Relaxed point defects in LiMgAu (P3m1)

Each is one defect in a periodic cell, named by the atoms that it adds and removes. Nearby atoms may have rearranged, and its site needn't be the most stable one. Unless it was free, the lattice is the bulk crystal's, which may come from another functional.

One Mg vacancy (Au18Li18Mg17), relaxed in r2SCAN:
53
Lattice="6.7833 -3.9164 -5.695 0 7.8327 -5.695 6.7833 3.9164 5.695" pbc="T T T"
Li 6.783 3.916 -11.158
Li 6.783 3.916 -8.502
Au 6.783 -1.248 -7.452
Au 2.311 6.499 -7.452
Au 11.256 6.499 -7.452
Mg 6.783 1.539 -6.674
Mg 4.725 5.105 -6.674
Mg 8.842 5.105 -6.674
Li 4.595 0.024 -5.67
Li 8.972 0.024 -5.67
Li 2.318 3.967 -5.67
Li 11.249 3.967 -5.67
Li 4.507 7.758 -5.67
Li 9.06 7.758 -5.67
Li 4.595 2.653 -4.756
Li 8.972 2.653 -4.756
Li 6.783 6.444 -4.756
Li 6.783 -1.316 -4.725
Li 2.252 6.533 -4.725
Li 11.315 6.533 -4.725
Au 6.783 1.235 -3.93
Au 4.461 5.257 -3.93
Au 9.105 5.257 -3.93
Mg 6.783 3.916 -3.079
Mg 4.478 -0.003 -2.88
Mg 9.089 -0.003 -2.88
Mg 2.237 3.879 -2.88
Mg 11.33 3.879 -2.88
Mg 4.542 7.873 -2.88
Mg 9.025 7.873 -2.88
Au 6.783 -1.266 -1.971
Au 2.296 6.507 -1.971
Au 11.271 6.507 -1.971
Au 4.53 2.615 -1.842
Au 9.037 2.615 -1.842
Au 6.783 6.518 -1.842
Mg 2.253 1.301 -1.007
Mg 6.783 1.299 -1.04
Mg 11.314 1.301 -1.007
Mg 4.517 5.225 -1.04
Mg 9.05 5.225 -1.04
Mg 6.783 9.148 -1.007
Li 6.783 3.916 0.016
Li 4.503 2.6 0.984
Li 9.064 2.6 0.984
Li 6.783 6.549 0.984
Au 6.783 1.302 1.706
Au 4.52 5.223 1.706
Au 9.047 5.223 1.706
Au 2.225 1.285 1.792
Au 11.342 1.285 1.792
Au 6.783 9.18 1.792
Mg 6.783 3.916 2.858
